Relaxed surfaces of Ga2N5Na (Cmc21)

Miller indices refer to the conventional cell with roughly a = 3.2 Å, b = 70.1 Å, c = 5.2 Å. A slab's termination, or an adsorbate's site, needn't be the most stable one. Unless it was free, the lattice is the bulk crystal's, which may come from another functional.

A (010) slab (12 Ga, 30 N and 6 Na atoms), relaxed in r2SCAN with the first 33 atoms held:
48
Lattice="3.2281 0 0 0 5.213 0 0 0 48.0745" pbc="T T F"
N 1.614 3.081 11.882
N 0 0.475 13.494
N 0 1.41 14.201
Na 1.614 4.033 14.207
N 0 2.354 14.894
N 1.614 4.786 16.553
Na 0 3.076 17.187
N 1.614 0.512 17.257
N 1.614 1.445 17.966
N 0 4.01 19.408
N 0 4.925 20.113
Na 1.614 2.445 20.653
N 0 0.612 20.886
N 0 3.255 22.706
Ga 0 5.127 22.888
N 1.614 0.675 23.631
Ga 1.614 2.65 23.602
Ga 1.614 0.021 25.497
N 1.614 3.275 25.483
N 0 0.674 26.375
Ga 0 2.64 26.373
Ga 0 0.027 28.219
N 0 3.278 28.221
N 1.614 0.672 29.112
Ga 1.614 2.635 29.118
Ga 1.614 0.029 30.954
N 1.614 3.279 30.96
N 0 0.672 31.851
Ga 0 2.633 31.854
Ga 0 0.034 33.699
N 0 3.28 33.697
N 1.614 0.669 34.589
Ga 1.614 2.627 34.575
N 0 4.127 7.519
N 0 3.139 8.137
Na 1.614 0.476 8.207
N 0 2.132 8.75
N 1.614 4.974 10.502
Na 0 1.438 11.162
N 1.614 4.024 11.184
Ga 1.614 0.041 36.455
N 1.614 3.276 36.451
Ga 0 2.519 37.211
N 0 0.64 37.355
N 0 3.169 39.241
Na 1.614 5.036 39.3
N 0 2.217 39.968
N 0 1.27 40.625

A (010) slab (12 Ga, 30 N and 6 Na atoms), relaxed in r2SCAN:
48
Lattice="3.2281 0 0 0 5.213 0 0 0 47.9041" pbc="T T F"
N 0 0.435 7.475
N 0 1.425 8.089
Na 1.614 4.1 8.196
N 0 2.434 8.699
N 1.614 4.783 10.509
Na 0 3.065 11.08
N 1.614 0.516 11.202
N 1.614 1.458 11.899
N 0 4.005 13.319
N 0 4.918 14.027
Na 1.614 2.44 14.571
N 0 0.603 14.803
N 0 3.247 16.622
Ga 0 5.119 16.804
N 1.614 0.667 17.547
Ga 1.614 2.642 17.519
Ga 1.614 0.013 19.414
N 1.614 3.268 19.399
N 0 0.666 20.291
Ga 0 2.632 20.29
Ga 0 0.019 22.135
N 0 3.271 22.138
N 1.614 0.665 23.028
Ga 1.614 2.628 23.034
Ga 1.614 0.021 24.87
N 1.614 3.271 24.876
N 0 0.664 25.766
Ga 0 2.626 25.77
Ga 0 0.026 27.614
N 0 3.273 27.613
N 1.614 0.661 28.505
Ga 1.614 2.62 28.49
Ga 1.614 0.036 30.385
N 1.614 3.273 30.357
Ga 0 2.512 31.1
N 0 0.64 31.282
N 0 3.21 33.101
Na 1.614 5.046 33.333
N 0 2.311 33.877
N 0 1.399 34.585
N 1.614 4.064 36.005
N 1.614 3.122 36.702
Na 0 0.458 36.824
N 1.614 2.176 37.395
N 0 5.04 39.205
Na 1.614 1.493 39.709
N 0 4.031 39.815
N 0 3.042 40.429
